Relaxed structures: P4/mmm TiAlN2(110) [rock salt (100)] on P63/mmc LiO(10-10)

4 cells of TiAlN2(110) on 3 of LiO(10-10), with [1-10] along [1-21-3]; the film is strained by +4.4% and −3.1% in the plane and −0.2% along its normal. The learned potential PET-MAD placed the film on the substrate, for up to three pairs of terminations. DFT then relaxed up to 6 Å on each side of the interface, with the rest of the substrate held and the rest of the film rigid, and the same atoms of each slab alone.

The interface (24 Al, 72 Li, 48 N, 72 O and 24 Ti atoms), relaxed in r2SCAN+rVV10:
240
Lattice="3.1005 7.5624 0 -9.3014 0 0 0 0 43.2" pbc="T T F"
Li -4.641 5.667 7.237
Li -1.54 5.667 7.237
Li 1.56 5.667 7.237
O -6.191 4.896 7.957
O -3.091 4.896 7.957
O 0.01 4.896 7.957
O -6.191 6.44 7.951
O -3.09 6.44 7.951
O 0.01 6.44 7.951
Li -7.753 0.038 8.923
Li -4.652 0.038 8.923
Li -1.552 0.038 8.923
Li -7.757 3.739 8.929
Li -4.657 3.739 8.929
Li -1.556 3.739 8.929
O -6.2 1.125 9.673
O -3.1 1.125 9.673
O 0.001 1.125 9.673
O -6.201 2.65 9.671
O -3.101 2.65 9.671
O 0 2.65 9.671
Li -6.198 5.669 9.742
Li -3.098 5.669 9.742
Li 0.003 5.669 9.742
Li -7.75 1.89 10.57
Li -4.65 1.89 10.57
Li -1.549 1.89 10.57
O -4.648 4.907 10.614
O -1.548 4.907 10.614
O 1.553 4.907 10.614
O -4.649 6.433 10.611
O -1.548 6.433 10.611
O 1.552 6.433 10.611
Li -6.2 0.026 11.496
Li -3.1 0.026 11.496
Li 0.001 0.026 11.496
Li -6.204 3.757 11.501
Li -3.103 3.757 11.501
Li -0.003 3.757 11.501
O -7.751 1.121 12.384
O -4.651 1.121 12.384
O -1.55 1.121 12.384
O -7.751 2.66 12.384
O -4.651 2.66 12.384
O -1.55 2.66 12.384
Li -4.651 5.672 12.384
Li -1.55 5.672 12.384
Li 1.55 5.672 12.384
Li -6.201 1.891 13.279
Li -3.1 1.891 13.279
Li 0 1.891 13.279
O -6.201 4.902 13.279
O -3.1 4.902 13.279
O 0 4.902 13.279
O -6.201 6.441 13.279
O -3.1 6.441 13.279
O 0 6.441 13.279
Li -7.751 0 14.174
Li -4.651 0 14.174
Li -1.55 0 14.174
Li -4.651 3.781 14.174
Li -1.55 3.781 14.174
Li 1.55 3.781 14.174
O -6.201 1.121 15.069
O -3.1 1.121 15.069
O 0 1.121 15.069
O -6.201 2.66 15.069
O -3.1 2.66 15.069
O 0 2.66 15.069
Li -6.201 5.672 15.069
Li -3.1 5.672 15.069
Li 0 5.672 15.069
Li -7.751 1.891 15.964
Li -4.651 1.891 15.964
Li -1.55 1.891 15.964
O -4.651 4.902 15.964
O -1.55 4.902 15.964
O 1.55 4.902 15.964
O -4.651 6.441 15.964
O -1.55 6.441 15.964
O 1.55 6.441 15.964
Li -6.201 0 16.859
Li -3.1 0 16.859
Li 0 0 16.859
Li -6.201 3.781 16.859
Li -3.1 3.781 16.859
Li 0 3.781 16.859
O -7.751 1.121 17.754
O -4.651 1.121 17.754
O -1.55 1.121 17.754
O -7.751 2.66 17.754
O -4.651 2.66 17.754
O -1.55 2.66 17.754
Li -4.651 5.672 17.754
Li -1.55 5.672 17.754
Li 1.55 5.672 17.754
O -6.211 4.914 18.622
O -3.088 4.9 18.592
O 0.022 4.905 18.586
O -3.085 6.433 18.604
O 0.009 6.432 18.624
Li -6.213 1.861 18.667
Li -3.104 1.879 18.696
Li 0.005 1.872 18.669
O -6.202 6.44 18.678
Li -7.725 3.836 19.494
Li -4.706 3.777 19.506
Li -1.476 3.811 19.453
Li -1.527 7.496 19.523
Li -4.641 7.517 19.618
Li 1.571 7.55 19.608
Li -3.031 5.722 20.332
O -0.086 2.647 20.434
Li 0.076 5.681 20.381
O -3.13 1.029 20.515
O -6.293 1.097 20.491
O -6.258 2.619 20.465
Li -6.211 5.837 20.52
O -0.055 1.125 20.578
O -3.215 2.541 20.593
O -4.663 4.761 21.142
O -1.414 4.822 21.127
Li -7.841 1.927 21.328
O 1.549 4.936 21.29
O -4.531 6.261 21.273
O -1.477 6.324 21.272
Li -4.756 1.575 21.413
Li -1.605 1.82 21.421
O 1.529 6.448 21.417
Li -2.953 4.039 21.79
Li -6.314 3.904 21.891
Li 0.106 3.874 22.061
Li -0.032 7.411 22.212
Li -2.686 6.678 22.703
Li 0.164 0.801 23.002
Li -4.685 5.377 23.018
O 0.988 2.554 23.191
O -4.625 0.785 23.299
O -1.783 1.535 23.377
Li -6.477 1.663 23.443
Li -3.806 2.642 23.48
O -5.617 3.488 23.538
O -3.062 4.565 23.477
O -4.288 7.451 23.553
Al 0.913 2.842 24.903
Al -4.332 0.474 24.979
Ti -1.714 1.595 25.118
Al -2.73 4.423 25.125
Ti -5.63 3.577 25.274
Ti -4.268 7.37 25.274
N -0.977 3.543 25.441
N -6.742 1.833 25.538
N -3.741 2.577 25.521
N 0.516 7.284 25.463
N 0.026 0.659 25.579
N 1.606 4.579 25.598
N -5.147 5.557 25.563
N -2.165 6.374 25.564
Ti -0.242 5.427 25.674
Al 2.379 6.389 25.684
Al -3.755 2.584 27.415
Al 0.076 0.796 27.511
Ti -6.495 1.681 27.462
Ti -4.867 5.42 27.534
Al -2.282 6.46 27.479
N -1.842 1.668 27.557
Ti -1.044 3.514 27.584
N -5.694 3.552 27.551
Al 1.701 4.411 27.557
N -2.994 4.499 27.64
N -0.292 5.449 27.587
N -4.128 7.338 27.553
Ti 0.428 7.401 27.615
N -4.556 0.739 27.685
N 0.861 2.618 27.748
N 2.4 6.408 27.661
Al -4.586 0.751 29.636
Ti -1.857 1.68 29.615
Ti -5.693 3.558 29.624
Al -2.99 4.497 29.617
N -4.945 5.455 29.641
Ti -0.304 5.457 29.599
Al 2.425 6.398 29.609
Ti -4.168 7.337 29.617
N 0.093 0.717 29.673
N -6.49 1.67 29.653
N -3.778 2.62 29.685
Al 0.896 2.596 29.66
N -1.085 3.57 29.669
N 1.657 4.51 29.666
N -2.236 6.399 29.669
N 0.484 7.346 29.669
N -4.555 0.725 31.704
Al 0.101 0.724 31.693
Ti -6.491 1.671 31.718
N -1.844 1.673 31.694
Al -3.775 2.615 31.693
N 0.871 2.615 31.704
N -5.719 3.564 31.694
Ti -1.065 3.562 31.718
N -3.005 4.506 31.704
Al 1.651 4.505 31.693
Ti -4.94 5.452 31.718
N -0.293 5.455 31.694
Al -2.225 6.396 31.693
N 2.421 6.397 31.704
N -4.169 7.345 31.694
Ti 0.485 7.343 31.718
Al -4.553 0.726 33.741
N 0.094 0.726 33.719
Ti -1.841 1.671 33.726
N -3.781 2.616 33.719
Al 0.873 2.616 33.741
Ti -5.717 3.562 33.726
Al -3.003 4.507 33.741
N 1.645 4.507 33.719
Ti -0.291 5.452 33.726
N -2.231 6.397 33.719
Al 2.423 6.397 33.741
Ti -4.167 7.343 33.726
N -6.495 1.672 33.778
N -1.069 3.563 33.778
N -4.945 5.454 33.778
N 0.481 7.344 33.778
N -4.559 0.726 35.741
Al 0.097 0.726 35.719
Ti -6.494 1.672 35.729
Al -3.779 2.617 35.719
N 0.867 2.617 35.741
Ti -1.069 3.563 35.729
N -3.008 4.507 35.741
Al 1.647 4.508 35.719
Ti -4.944 5.453 35.729
Al -2.229 6.398 35.719
N 2.418 6.398 35.741
Ti 0.482 7.344 35.729
N -1.847 1.674 35.939
N -5.723 3.564 35.939
N -0.297 5.455 35.939
N -4.172 7.345 35.939

The strained slab of P4/mmm TiAlN2(110) [rock salt (100)] alone (24 Al, 48 N and 24 Ti atoms), relaxed in r2SCAN+rVV10:
96
Lattice="3.1005 7.5624 0 -9.3014 0 0 0 0 24" pbc="T T F"
N -5.941 1.796 6.73
N -0.516 3.686 6.73
N -4.391 5.577 6.73
N 1.035 7.467 6.73
N -8.654 0.85 6.909
Al -4.003 0.85 6.944
Ti -1.29 1.796 6.917
Al -7.879 2.741 6.944
N -3.228 2.741 6.909
Ti -5.166 3.686 6.917
N -7.104 4.632 6.909
Al -2.453 4.631 6.944
Ti 0.26 5.577 6.917
Al -6.329 6.522 6.944
N -1.678 6.522 6.909
Ti -3.616 7.467 6.917
Al -8.654 0.85 8.915
N -4.003 0.85 8.932
Ti -5.941 1.795 8.891
N -1.29 1.796 8.89
N -7.879 2.741 8.932
Al -3.228 2.741 8.915
N -5.166 3.686 8.89
Ti -0.515 3.686 8.891
Al -7.104 4.631 8.915
N -2.453 4.631 8.932
Ti -4.391 5.577 8.891
N 0.26 5.577 8.89
N -6.329 6.522 8.932
Al -1.678 6.522 8.915
N -3.616 7.467 8.89
Ti 1.035 7.467 8.891
Ti -1.29 1.795 10.928
Ti -5.165 3.686 10.928
Ti 0.26 5.577 10.928
Ti -3.615 7.467 10.928
N -8.654 0.85 10.964
Al -4.003 0.85 10.972
N -5.941 1.796 10.969
Al -7.879 2.741 10.972
N -3.228 2.741 10.964
N -0.515 3.686 10.969
N -7.104 4.631 10.964
Al -2.453 4.631 10.972
N -4.391 5.577 10.969
Al -6.329 6.522 10.972
N -1.678 6.522 10.964
N 1.035 7.467 10.969
Al -8.65 0.849 13.01
N -4.004 0.849 13.02
Ti -5.94 1.796 13.034
N -1.293 1.798 13.011
N -7.879 2.74 13.02
Al -3.224 2.739 13.01
N -5.168 3.688 13.011
Ti -0.514 3.686 13.034
Al -7.1 4.63 13.01
N -2.454 4.63 13.02
Ti -4.389 5.577 13.034
N 0.257 5.579 13.011
N -6.329 6.521 13.02
Al -1.674 6.52 13.01
N -3.618 7.47 13.011
Ti 1.036 7.467 13.034
N -8.656 0.85 15.036
Ti -1.29 1.795 15.043
N -3.23 2.74 15.036
Ti -5.166 3.686 15.043
N -7.106 4.631 15.036
Ti 0.26 5.576 15.043
N -1.68 6.522 15.036
Ti -3.615 7.467 15.043
Al -4.002 0.85 15.057
N -5.944 1.797 15.095
Al -7.878 2.741 15.057
N -0.518 3.687 15.095
Al -2.452 4.631 15.057
N -4.394 5.578 15.095
Al -6.327 6.522 15.057
N 1.032 7.468 15.095
Al -8.654 0.851 17.035
Ti -5.943 1.796 17.046
Al -3.228 2.741 17.035
Ti -0.518 3.687 17.046
Al -7.103 4.632 17.035
Ti -4.393 5.578 17.046
Al -1.678 6.523 17.035
Ti 1.033 7.468 17.046
N -4.008 0.85 17.058
N -7.883 2.741 17.058
N -2.457 4.631 17.058
N -6.333 6.522 17.058
N -1.296 1.798 17.255
N -5.172 3.689 17.255
N 0.254 5.579 17.255
N -3.621 7.47 17.255
